Relaxed structures from a DFT study of perovskite SrTiO3 with 1 Hf for Ti in 4 formula units; (111) film at +2% biaxial strain

They can include metastable forms, forms that only their symmetry keeps from distorting, and reference structures, such as a clean host or a free molecule. Many lattices were held, and may come from another functional. Learned potentials proposed many of the starting structures, and made any amorphous part.

A crystal, started in the perovskite structure (1 Hf, 12 O, 4 Sr and 3 Ti atoms), relaxed in PBEsol while clamped as a (111) film:
20
Lattice="3.9112 3.9233 -0.0519 4.0206 -4.0206 0 0.1094 0.0973 -7.9893" pbc="T T T"
O 4.14 -1.692 -6.225
O 6.336 -0.069 -6.161
Hf 5.996 1.984 -6.048
Ti 6.044 -1.977 -5.909
O 1.757 0.094 -5.927
O 3.965 1.692 -5.895
O 5.89 -1.9 -4.059
O 2.267 -2.095 -3.952
Sr 7.948 -0.032 -3.961
Sr 4.006 -0.001 -3.942
O 4.008 2.013 -2.245
O 2.131 -0.036 -2.144
Ti 1.965 -1.911 -2.016
O 5.924 -0.087 -1.956
O 4.068 -2.126 -1.881
Ti 5.941 -1.974 -1.925
Sr 3.941 -0.011 -0.078
O 2.151 1.838 -0.105
O 5.774 2.001 -0.14
Sr 4.017 -3.966 -0.01

A crystal, started in the perovskite structure (1 Hf, 12 O, 4 Sr and 3 Ti atoms), relaxed in r2SCAN+rVV10 while clamped as a (111) film:
20
Lattice="3.9216 3.9288 -0.0517 4.0245 -4.0245 0 0.1029 0.0957 -7.9974" pbc="T T T"
O 4.139 -1.699 -6.197
O 6.33 -0.066 -6.159
Hf 6.004 1.986 -6.055
Ti 6.05 -1.981 -5.922
O 1.771 0.095 -5.939
O 3.97 1.711 -5.924
O 5.921 -1.912 -4.062
O 2.235 -2.09 -3.955
Sr 4.009 0.001 -3.952
Sr 7.961 -0.034 -3.971
O 4.015 2.011 -2.215
O 2.121 -0.036 -2.136
Ti 1.968 -1.917 -2.017
O 5.94 -0.086 -1.964
O 4.071 -2.117 -1.907
Ti 5.95 -1.979 -1.933
Sr 3.95 -0.014 -0.076
O 2.127 1.85 -0.103
O 5.814 1.998 -0.137
Sr 4.02 -3.977 -0.018

A crystal, started in the perovskite structure (1 Hf, 12 O, 4 Sr and 3 Ti atoms), relaxed in LDA while clamped as a (111) film:
20
Lattice="3.8711 3.8764 -0.0525 3.9809 -3.9809 0 0.1098 0.1045 -7.9094" pbc="T T T"
O 4.1 -1.642 -6.157
O 6.298 -0.068 -6.119
Hf 5.938 1.962 -5.99
Ti 5.989 -1.958 -5.864
O 1.708 0.1 -5.844
O 3.922 1.649 -5.838
O 5.833 -1.858 -4.009
O 2.236 -2.088 -3.909
Sr 3.972 -0.01 -3.901
Sr 7.873 -0.044 -3.923
O 3.953 1.993 -2.211
O 2.098 -0.022 -2.14
Ti 1.965 -1.908 -1.994
O 4.013 -2.091 -1.865
Ti 5.902 -1.973 -1.919
O 5.861 -0.077 -1.916
Sr 3.915 -0.02 -0.09
O 2.115 1.797 -0.093
O 5.711 2.002 -0.138
Sr 3.993 -3.932 -0.025
